Relaxed surfaces of LiO3 (Imm2)

Miller indices refer to the conventional cell with roughly a = 3.0 Å, b = 5.0 Å, c = 5.2 Å. A slab's termination, or an adsorbate's site, needn't be the most stable one. Unless it was free, the lattice is the bulk crystal's, which may come from another functional.

A (130) slab (8 Li and 24 O atoms, net moment 1.4 μB), relaxed in r2SCAN with the first 13 atoms held:
32
Lattice="5.4135 0 0 2.7068 5.0032 0 0 0 25.0593" pbc="T T F"
O 4.611 3.096 10.372
O 7.318 4.49 10.859
Li 2.676 2.551 11.332
O 5.368 2.551 11.332
O 1.904 0.611 11.806
O 4.611 2.005 12.293
O 2.661 0.065 12.766
Li 5.383 0.065 12.766
O 1.904 3.129 13.24
O 4.611 4.523 13.727
O 2.661 2.583 14.201
Li 5.383 2.583 14.201
O 4.611 0.644 14.674
O 5.176 4.886 6.414
O 4.213 4.485 7.094
Li 7.131 4.503 7.201
O 6.76 2.7 7.543
O 2.397 2.317 8.331
O 4.403 0.424 8.822
Li 5.427 2.049 8.911
O 1.925 1.772 9.476
O 8.01 4.827 9.74
Li 2.791 0.021 10.065
O 1.867 2.011 15.15
Li 2.737 0.192 15.463
O 5.242 0.09 15.726
O 4.5 2.997 16.409
O 7.037 4.518 16.529
Li 2.459 2.853 16.858
O 5.41 2.613 17.231
O 3.357 1.674 18.107
O 4.537 1.684 18.473

A (013) slab (14 Li and 42 O atoms), relaxed in r2SCAN with the first 20 atoms held:
56
Lattice="5.7954 0 0 1.4517 7.9063 0 0 0 25.9282" pbc="T T F"
O 1.45 4.195 11.282
O 4.348 4.195 11.282
O 1.449 5.493 11.615
O 4.347 5.493 11.615
Li 2.898 1.864 12.116
Li 5.795 1.864 12.116
O 1.451 3.416 12.372
O 4.348 3.416 12.372
O 2.9 7.449 12.978
O 5.797 7.449 12.978
O 1.447 0.839 13.311
O 4.345 0.839 13.311
Li 1.45 5.117 13.812
Li 4.348 5.117 13.812
O 2.901 6.67 14.067
O 5.798 6.67 14.067
O 2.898 2.796 14.673
O 5.795 2.796 14.673
O 2.897 4.093 15.006
O 5.794 4.093 15.006
O 0.678 2.2 7.403
O 5.146 2.198 7.395
Li 5.819 0.338 7.526
O 2.79 5.628 7.798
O 5.885 5.642 7.837
O 2.782 6.869 8.246
O 5.884 6.916 8.16
O 2.887 4.747 8.832
Li 1.394 3.374 8.909
Li 4.406 3.398 8.866
O 5.808 4.87 8.966
O 2.9 0.96 9.535
O 5.795 0.947 9.663
O 2.903 2.249 9.903
O 5.796 2.22 10.099
Li 2.9 6.495 10.342
Li 5.792 6.501 10.347
O 2.896 0.158 10.608
O 5.792 0.086 10.689
Li 1.442 0.48 15.38
Li 4.34 0.449 15.53
O 2.906 2.015 15.767
O 5.786 2.019 15.764
O 1.381 6.103 16.391
O 4.421 6.055 16.416
O 1.497 7.428 16.671
O 4.275 7.365 16.729
Li 2.866 3.762 17.103
Li 5.848 3.81 17.144
O 1.517 5.34 17.469
O 4.314 5.252 17.472
Li 2.852 7.611 18.093
O 1.456 2.798 18.186
O 4.364 2.725 18.429
O 1.456 1.551 18.517
O 4.37 1.538 18.714
